Relaxed structures: Fd-3m La2Hf2O7(110) on F-43m AlP(110)

1 cell of La2Hf2O7(110) on 4 of AlP(110), with [1-10] along [1-10]; the film is strained by +1.8% and +1.8% in the plane and −1.1% along its normal. The learned potential PET-MAD placed the film on the substrate, for up to three pairs of terminations. DFT then relaxed up to 6 Å on each side of the interface, with the rest of the substrate held and the rest of the film rigid, and the same atoms of each slab alone.

The strained slab of Fd-3m La2Hf2O7(110) alone (20 Hf, 20 La and 70 O atoms), relaxed in r2SCAN+rVV10:
110
Lattice="7.7267 0 0 0 10.9272 0 0 0 33.6" pbc="T T F"
O 3.596 0.499 7.259
O 0.207 0.558 7.261
La 5.901 1.951 7.471
Hf 1.945 1.645 7.585
O 0.404 3.167 7.792
O 3.4 3.173 7.79
O 5.797 3.75 9.142
La 3.872 10.035 9.206
La 7.713 10.011 9.25
O 5.81 0.629 9.271
O 5.801 8.5 9.273
O 1.936 8.795 9.306
O 1.928 0.966 9.387
Hf 0.082 4.323 9.416
Hf 3.785 4.31 9.404
O 1.934 5.189 9.404
O 4.266 5.918 10.624
O 7.326 5.927 10.62
O 0.31 3.091 10.911
O 3.559 3.085 10.907
La 1.938 7.203 10.905
Hf 5.793 7.353 10.972
Hf 1.933 1.7 11.305
La 5.789 1.661 11.296
O 0.355 0.413 11.535
O 3.512 0.412 11.53
O 4.197 8.572 11.526
O 7.396 8.58 11.52
O 1.936 5.904 12.986
O 5.795 6.39 12.99
Hf 0.015 9.922 13.049
Hf 3.852 9.919 13.045
O 5.796 10.834 13.041
O 1.929 2.701 13.062
O 5.8 3.212 13.065
La 3.909 4.619 13.064
La 7.707 4.597 13.076
O 1.933 9.165 13.109
O 0.357 0.419 14.579
O 3.51 0.42 14.576
O 4.222 8.604 14.578
O 7.372 8.604 14.578
Hf 1.933 1.779 14.916
La 5.797 1.78 14.916
La 1.934 7.243 14.918
Hf 5.798 7.244 14.918
O 0.358 3.142 15.254
O 3.509 3.141 15.256
O 4.224 5.881 15.258
O 7.371 5.882 15.258
O 5.798 0.396 16.794
O 1.935 0.898 16.794
O 5.797 3.647 16.798
Hf 0.003 4.51 16.793
Hf 3.865 4.513 16.794
O 1.934 5.375 16.79
O 5.796 8.127 16.793
O 1.934 8.628 16.793
La 0.002 9.975 16.794
La 3.866 9.977 16.793
O 0.359 3.141 18.331
O 3.509 3.141 18.331
O 4.221 5.883 18.332
O 7.373 5.884 18.329
Hf 1.935 1.781 18.671
La 5.797 1.78 18.671
La 1.934 7.244 18.67
Hf 5.796 7.243 18.669
O 0.361 0.417 19.011
O 3.508 0.418 19.012
O 4.221 8.606 19.007
O 7.372 8.604 19.01
O 1.933 2.664 20.546
O 5.797 3.165 20.547
La 0.002 4.513 20.546
La 3.866 4.511 20.548
O 1.935 5.86 20.547
O 5.798 6.361 20.547
Hf 0.002 9.976 20.547
Hf 3.866 9.973 20.547
O 5.798 10.839 20.544
O 1.934 9.111 20.551
O 0.337 0.435 22.063
O 3.53 0.436 22.059
O 4.219 8.6 22.054
O 7.374 8.6 22.055
Hf 1.933 1.691 22.327
La 5.794 1.651 22.326
La 1.934 7.237 22.608
Hf 5.796 7.336 22.567
O 0.328 3.094 22.689
O 3.541 3.092 22.69
O 4.26 5.913 22.938
O 7.333 5.913 22.939
O 1.939 0.929 24.213
Hf 0.091 4.326 24.19
Hf 3.778 4.326 24.19
O 1.934 5.2 24.193
O 1.932 8.785 24.24
O 5.797 0.621 24.335
O 5.795 8.468 24.303
O 5.799 3.735 24.436
La 3.886 9.977 24.381
La 7.704 9.971 24.382
O 0.434 3.153 25.794
O 3.43 3.152 25.794
Hf 1.936 1.626 26.013
La 5.811 1.938 26.118
O 0.229 0.513 26.332
O 3.628 0.501 26.339
